Relaxed point defects in Ti2C (I41/amd)

Each is one defect in a periodic cell, named by the atoms that it adds and removes. Nearby atoms may have rearranged, and its site needn't be the most stable one. Unless it was free, the lattice is the bulk crystal's, which may come from another functional.

Cu in place of one Ti atom (C20CuTi39), relaxed in r2SCAN:
60
Lattice="-8.475 4.2375 0 -4.2375 -8.475 0 4.2375 0 8.9189" pbc="T T T"
Cu -4.239 -7.415 0.921
Ti -8.423 -3.176 0.973
Ti -4.242 -3.19 0.992
Ti -8.469 1.071 0.992
Ti -4.289 1.057 0.973
C -4.237 -5.353 1.142
C -8.476 -5.297 1.121
C -4.242 -1.076 1.115
C -8.47 -1.043 1.115
C -0.002 -1.002 1.146
Ti -6.361 -5.352 1.241
Ti -2.112 -5.342 1.239
Ti -6.356 -1.062 1.249
Ti -2.125 -1.015 1.24
Ti -6.354 3.238 1.244
Ti -8.475 -5.295 3.212
Ti -4.236 -5.305 3.211
Ti -8.477 -1.069 3.216
Ti -4.234 -1.05 3.213
Ti -0.003 -1.054 3.214
C -6.347 -5.301 3.33
C -2.127 -5.306 3.324
C -6.354 -1.059 3.349
C -2.111 -1.052 3.328
C -6.366 3.184 3.332
Ti -2.115 -7.417 3.49
Ti -6.345 -3.177 3.474
Ti -2.12 -3.177 3.47
Ti -6.361 1.059 3.48
Ti -2.128 1.06 3.493
Ti -6.351 -5.296 5.437
Ti -2.125 -5.294 5.433
Ti -6.34 -1.056 5.441
Ti -2.121 -1.063 5.446
Ti -6.37 3.173 5.442
C -2.114 -7.416 5.579
C -6.354 -3.178 5.583
C -2.119 -3.18 5.565
C -6.359 1.061 5.58
C -2.123 1.06 5.569
Ti -8.47 -3.181 5.687
Ti -4.238 -3.184 5.709
Ti 0 -3.198 5.713
Ti -4.244 1.084 5.714
Ti 0.003 1.063 5.702
Ti -2.13 -7.415 7.689
C -8.474 -3.178 7.743
Ti -6.345 -3.181 7.694
Ti -2.112 -3.206 7.667
Ti -6.357 1.062 7.68
Ti -2.124 1.089 7.668
C -4.219 -3.173 7.802
C 0.002 -3.206 7.818
C -4.239 1.087 7.82
C -0.019 1.054 7.803
Ti -4.234 -5.297 7.935
Ti -0.01 -1.07 7.936
Ti -4.226 -1.048 7.937
Ti 0.002 -5.326 7.968
Ti -4.242 3.207 7.969

Cu in place of one C atom (C19CuTi40), relaxed in r2SCAN:
60
Lattice="-8.475 4.2375 0 -4.2375 -8.475 0 4.2375 0 8.9189" pbc="T T T"
Ti -4.233 -7.585 0.925
Ti -4.23 -3.01 0.931
Ti -8.477 -3.177 0.976
Ti -8.461 1.039 0.957
Ti -4.241 1.084 0.963
C -8.538 -5.281 1.111
C -8.407 -1.07 1.123
C -4.218 -0.987 1.095
C -8.483 3.108 1.088
Ti -6.521 -5.286 1.223
Ti -10.424 -1.057 1.228
Ti -2.113 -1.06 1.229
Ti -6.329 -1.025 1.241
Ti -6.376 3.144 1.24
Cu -4.238 -5.302 1.458
Ti -8.488 -5.298 3.227
Ti -8.453 -1.052 3.228
Ti -0.004 -1.096 3.215
Ti -4.224 -1.022 3.218
C -6.364 -5.293 3.334
C -2.101 -5.293 3.338
C -6.339 -1.054 3.335
C -2.114 -1.057 3.326
C -6.367 3.178 3.336
Ti -2.19 -7.398 3.47
Ti -6.284 -3.188 3.471
Ti -2.173 -3.19 3.475
Ti -6.35 1.061 3.483
Ti -2.046 1.079 3.462
Ti -4.231 -5.285 3.736
Ti -6.359 -1.057 5.443
Ti -2.108 -1.057 5.429
Ti -6.344 3.18 5.443
Ti -6.419 -5.293 5.464
Ti -2.057 -5.294 5.471
C -2.113 -7.428 5.572
C -6.353 -3.164 5.572
C -2.112 -3.163 5.577
C -6.348 1.064 5.564
C -2.118 1.052 5.57
Ti -8.471 -3.182 5.674
Ti 0.007 -3.152 5.682
Ti -4.233 -3.108 5.713
Ti -4.236 1.032 5.68
Ti 0.005 1.008 5.7
Ti -2.109 -7.401 7.665
Ti -6.36 -3.152 7.666
Ti -2.108 -3.165 7.669
Ti -6.354 1.039 7.665
Ti -2.117 1.039 7.65
Ti 0.005 -5.292 7.764
C -8.472 -3.171 7.798
C -4.234 -3.176 7.804
C 0.008 -3.182 7.803
C -4.231 1.043 7.781
C -0.001 1.079 7.792
Ti -4.25 -5.287 7.906
Ti -4.228 -1.066 7.917
Ti 0.01 -1.033 7.895
Ti -4.23 3.153 7.885
